Relaxed structures: Fm-3m K2S(111) on P-3m1 MgBe2N2(0001)

1 cell of K2S(111) on 3 of MgBe2N2(0001), with [1-10] along [1-100]; the film is strained by −2.3% and −2.3% in the plane and +2.2% along its normal. The learned potential PET-MAD placed the film on the substrate, for up to three pairs of terminations. DFT then relaxed up to 6 Å on each side of the interface, with the rest of the substrate held and the rest of the film rigid, and the same atoms of each slab alone.

The interface (24 Be, 10 K, 12 Mg, 24 N and 5 S atoms), relaxed in r2SCAN+rVV10:
75
Lattice="0 5.0874 0 -4.4058 -2.5437 0 0 0 56" pbc="T T F"
Be -4.403 0.849 7.523
Be -1.466 0.849 7.523
Be -2.935 3.392 7.523
N -4.404 -0.847 7.87
N -1.466 -0.847 7.87
N -2.935 1.696 7.87
Mg -2.932 0.002 9.317
Mg -4.4 2.545 9.317
Mg -1.463 2.545 9.317
N -4.402 0.849 10.719
N -1.465 0.849 10.719
N -2.933 3.393 10.719
Be -4.403 -0.846 11.19
Be -1.466 -0.846 11.19
Be -2.934 1.697 11.19
Be -2.937 -1.696 12.482
Be -1.469 0.848 12.482
Be 0 3.392 12.482
N -1.469 -0.848 12.961
N -2.937 1.696 12.961
N 0 1.696 12.961
Mg -2.937 0 14.358
Mg 0 0 14.358
Mg -1.469 2.544 14.358
N -2.937 -1.696 15.755
N -1.469 0.848 15.755
N 0 3.392 15.755
Be -1.469 -0.848 16.234
Be -2.937 1.696 16.234
Be 0 1.696 16.234
Be -2.937 -1.696 17.535
Be -1.469 0.848 17.535
Be 0 3.392 17.535
N -1.469 -0.848 18.015
N -2.937 1.696 18.015
N 0 1.696 18.015
Mg -2.937 0 19.411
Mg 0 0 19.411
Mg -1.469 2.544 19.411
N -2.937 -1.696 20.808
N -1.469 0.848 20.808
N 0 3.392 20.808
Be -1.469 -0.848 21.287
Be -2.937 1.696 21.287
Be 0 1.696 21.287
Be -2.938 -1.694 22.582
Be -4.404 0.847 22.582
Be -1.47 0.847 22.582
N -1.468 -0.848 23.061
N -2.937 1.696 23.061
N 0 1.695 23.061
Mg -4.405 -2.543 24.461
Mg -2.937 0 24.474
Mg -1.468 2.543 24.454
N -2.939 -1.689 25.919
N -4.398 0.846 25.916
N -1.473 0.841 25.916
Be -2.93 1.716 26.261
Be -0.022 1.692 26.261
Be -1.453 4.223 26.257
K -2.909 -0.034 28.99
S -1.44 2.508 30.011
K -4.378 2.508 31.126
K -1.442 2.502 33.219
S -4.379 2.503 34.341
K -2.91 -0.042 35.459
K -4.377 2.501 37.574
S -2.91 -0.041 38.689
K -1.441 2.501 39.807
K -2.908 -0.043 41.922
S -1.442 2.503 43.036
K -4.379 2.502 44.132
K -1.428 2.51 46.232
S -4.368 2.512 47.361
K -2.904 -0.035 48.491

The strained slab of Fm-3m K2S(111) alone (10 K and 5 S atoms), relaxed in r2SCAN+rVV10:
15
Lattice="0 5.0874 0 -4.4058 -2.5437 0 0 0 33.6" pbc="T T F"
K -2.912 -0.042 6.995
S -1.442 2.498 8.129
K -4.38 2.499 9.259
K -1.44 2.499 11.357
S -4.377 2.5 12.454
K -2.908 -0.045 13.572
K -4.375 2.499 15.687
S -2.908 -0.043 16.802
K -1.439 2.499 17.92
K -2.906 -0.045 20.035
S -1.44 2.5 21.15
K -4.377 2.5 22.245
K -1.426 2.508 24.345
S -4.366 2.509 25.474
K -2.902 -0.037 26.605
